Relaxed structures from a DFT study of CHCNC adsorbed on Al/Ir-terminated IrAl(110)

They can include metastable forms and reference structures, such as a clean host or a free molecule. Learned potentials proposed many of the starting structures, and made any amorphous part.

A slab (Al32C3HIr32N), relaxed in rev-vdW-DF2 with the first 32 atoms held:
69
Lattice="10.4141 0 0 -3.4714 9.8185 0 0 0 22.5" pbc="T T F"
Ir 0.868 1.227 6
Al 3.471 1.227 6
Ir 6.075 1.227 6
Al 8.678 1.227 6
Al 0 3.682 6
Ir 2.603 3.682 6
Al 5.207 3.682 6
Ir 7.81 3.682 6
Ir -0.868 6.136 6
Al 1.736 6.136 6
Ir 4.339 6.136 6
Al 6.943 6.136 6
Al -1.736 8.591 6
Ir 0.868 8.591 6
Al 3.471 8.591 6
Ir 6.075 8.591 6
Al 0 0 8.126
Ir 2.603 0 8.126
Al 5.207 0 8.126
Ir 7.81 0 8.126
Ir -0.868 2.455 8.126
Al 1.736 2.455 8.126
Ir 4.339 2.455 8.126
Al 6.943 2.455 8.126
Al -1.736 4.909 8.126
Ir 0.868 4.909 8.126
Al 3.471 4.909 8.126
Ir 6.075 4.909 8.126
Ir -2.603 7.364 8.126
Al 0 7.364 8.126
Ir 2.603 7.364 8.126
Al 5.207 7.364 8.126
Ir 6.077 1.225 10.203
Ir 0.819 1.252 10.245
Ir 7.838 3.631 10.214
Ir 2.57 3.719 10.223
Al 5.189 3.675 10.244
Ir -0.868 6.135 10.209
Ir 4.339 6.144 10.2
Ir 0.868 8.6 10.195
Ir 6.11 8.569 10.235
Al 3.467 1.247 10.263
Al 8.668 1.192 10.281
Al 0.001 3.682 10.28
Al 6.934 6.138 10.285
Al 1.745 6.164 10.27
Al -1.728 8.603 10.271
Al 3.482 8.595 10.257
Ir 2.629 0.028 12.267
Ir 4.349 2.471 12.277
Ir 6.015 4.857 12.252
Al 8.537 4.883 12.297
Ir 0.859 4.956 12.305
Ir -2.56 7.391 12.337
Ir 2.629 7.409 12.277
Ir 4.328 9.792 12.287
Al 6.916 2.408 12.513
Ir -0.792 2.454 12.499
Al 1.815 2.465 12.483
Al 3.45 4.928 12.549
Al 5.229 7.337 12.526
Al 0.071 7.466 12.514
Al 6.946 9.78 12.52
Al 5.211 0.031 12.571
C -0.446 5.449 13.866
C -1.504 6.36 13.915
C -0.684 3.312 14.186
N -0.46 4.331 14.845
H -2.068 6.383 14.857

A slab (Al32C3HIr32N), relaxed in rev-vdW-DF2 with the first 32 atoms held:
69
Lattice="10.4141 0 0 -3.4714 9.8185 0 0 0 22.5" pbc="T T F"
Ir 0.868 1.227 6
Al 3.471 1.227 6
Ir 6.075 1.227 6
Al 8.678 1.227 6
Al 0 3.682 6
Ir 2.603 3.682 6
Al 5.207 3.682 6
Ir 7.81 3.682 6
Ir -0.868 6.136 6
Al 1.736 6.136 6
Ir 4.339 6.136 6
Al 6.943 6.136 6
Al -1.736 8.591 6
Ir 0.868 8.591 6
Al 3.471 8.591 6
Ir 6.075 8.591 6
Al 0 0 8.126
Ir 2.603 0 8.126
Al 5.207 0 8.126
Ir 7.81 0 8.126
Ir -0.868 2.455 8.126
Al 1.736 2.455 8.126
Ir 4.339 2.455 8.126
Al 6.943 2.455 8.126
Al -1.736 4.909 8.126
Ir 0.868 4.909 8.126
Al 3.471 4.909 8.126
Ir 6.075 4.909 8.126
Ir -2.603 7.364 8.126
Al 0 7.364 8.126
Ir 2.603 7.364 8.126
Al 5.207 7.364 8.126
Ir 0.891 1.22 10.231
Ir 6.076 1.219 10.2
Ir 7.833 3.648 10.218
Ir 2.595 3.707 10.197
Al 5.224 3.688 10.239
Ir -0.846 6.135 10.22
Ir 4.333 6.143 10.19
Ir 0.815 8.626 10.25
Ir 6.066 8.584 10.183
Al 3.491 1.234 10.293
Al 8.671 1.219 10.291
Al -0.008 3.693 10.293
Al 6.944 6.117 10.264
Al 1.725 6.155 10.301
Al -1.748 8.578 10.277
Al 3.45 8.588 10.254
Al 1.879 2.521 12.303
Ir 4.41 2.519 12.261
Ir 6.052 4.895 12.273
Ir 7.766 7.346 12.267
Ir 2.615 7.394 12.284
Ir 4.293 9.773 12.281
Ir -0.876 2.498 12.352
Ir 0.747 4.921 12.391
Al 6.825 9.767 12.385
Al 5.196 0.03 12.534
Al 8.6 4.918 12.532
Al 3.464 4.969 12.471
Al 0.009 7.342 12.53
Ir -0.892 9.776 12.458
Al 6.976 2.442 12.566
Al 5.192 7.33 12.56
C 1.709 0.575 14.035
C 0.459 2.479 13.958
C 1.158 3.663 14.049
N 0.936 1.283 14.684
H 1.852 3.856 14.878
